Relaxed crystal structures

Ca2InTaO6 (P21/c), relaxed in HSE06:
{"group": "P2_1/c", "cell": {"a": 5.517, "b": 5.711, "c": 9.639, "beta": 124.75}, "sites": [["Ca", "4e", 0.2332, 0.0528, 0.7472], ["In", "2a", 0, 0, 0], ["Ta", "2d", 0.5, 0, 0.5], ["O", "4e", 0.1587, 0.1905, 0.4494], ["O", "4e", 0.2545, 0.7135, 0.4409], ["O", "4e", 0.3656, 0.0402, 0.2614]]}

Ca2NdTaO6 (Pc), relaxed in HSE06:
{"group": "Pc", "cell": {"a": 5.608, "b": 5.89, "c": 9.851, "beta": 124.39}, "sites": [["Ca", "2a", 0, 0.1982, 0], ["Ca", "2a", 0.229, 0.2442, 0.7449], ["Nd", "2a", 0.4561, 0.3115, 0.489], ["Ta", "2a", 0.7286, 0.246, 0.2436], ["O", "2a", 0.0753, 0.0746, 0.2996], ["O", "2a", 0.3925, 0.4311, 0.1921], ["O", "2a", 0.4893, 0.0347, 0.6717], ["O", "2a", 0.6184, 0.3042, 0.0161], ["O", "2a", 0.8351, 0.1918, 0.4724], ["O", "2a", 0.9782, 0.4736, 0.817]]}

CaTaO2N (Pmc21), relaxed in r2SCAN:
{"group": "Pmc2_1", "cell": {"a": 7.789, "b": 5.558, "c": 5.666}, "sites": [["Ca", "2a", 0, 0.2352, 0], ["Ca", "2b", 0.5, 0.2566, 0.0827], ["Ta", "4c", 0.2543, 0.2646, 0.5468], ["O", "2a", 0, 0.329, 0.5478], ["O", "2b", 0.5, 0.1531, 0.5028], ["O", "4c", 0.2033, 0.0378, 0.2352], ["N", "4c", 0.2953, 0.4643, 0.8157]]}

Ca2NdTaO6 (P21), relaxed in HSE06:
{"group": "P2_1", "cell": {"a": 5.618, "b": 5.872, "c": 9.868, "beta": 124.35}, "sites": [["Ca", "2a", 0.0065, 0, 0.7588], ["Ca", "2a", 0.7635, 0.9514, 0.0081], ["Nd", "2a", 0.2251, 0.0581, 0.4952], ["Ta", "2a", 0.4879, -0.0024, 0.2451], ["O", "2a", 0.1561, 0.161, 0.2101], ["O", "2a", 0.8399, 0.8116, 0.3119], ["O", "2a", 0.2468, 0.7733, 0.6739], ["O", "2a", 0.7275, 0.2085, 0.817], ["O", "2a", 0.3894, 0.0642, 0.0261], ["O", "2a", 0.6146, 0.9477, 0.4835]]}

CaNdMgTaO6 (Pc), relaxed in HSE06:
{"group": "Pc", "cell": {"a": 5.481, "b": 5.657, "c": 9.542, "beta": 124.83}, "sites": [["Ca", "2a", 0, 0.2014, 0], ["Nd", "2a", 0.4715, 0.3055, 0.4969], ["Mg", "2a", 0.2363, 0.2469, 0.7491], ["Ta", "2a", 0.7363, 0.2441, 0.2481], ["O", "2a", 0.0778, 0.0526, 0.2976], ["O", "2a", 0.4024, 0.4468, 0.2025], ["O", "2a", 0.4923, 0.042, 0.697], ["O", "2a", 0.5878, 0.2801, 0.0058], ["O", "2a", 0.8847, 0.2166, 0.4925], ["O", "2a", 0.9866, 0.4664, 0.8014]]}

CaLaMgTaO6 (P21), relaxed in HSE06:
{"group": "P2_1", "cell": {"a": 5.535, "b": 5.642, "c": 9.633, "beta": 124.95}, "sites": [["Mg", "2a", 0.0055, 0, 0.756], ["Ca", "2a", 0.764, 0.9549, 0.003], ["La", "2a", 0.24, 0.0408, 0.4998], ["Ta", "2a", 0.4872, -0.0005, 0.2376], ["O", "2a", 0.1703, 0.198, 0.2067], ["O", "2a", 0.8305, 0.7948, 0.297], ["O", "2a", 0.2424, 0.7789, 0.6988], ["O", "2a", 0.7412, 0.2111, 0.798], ["O", "2a", 0.3517, 0.0349, 0.0056], ["O", "2a", 0.6584, 0.9783, 0.4924]]}
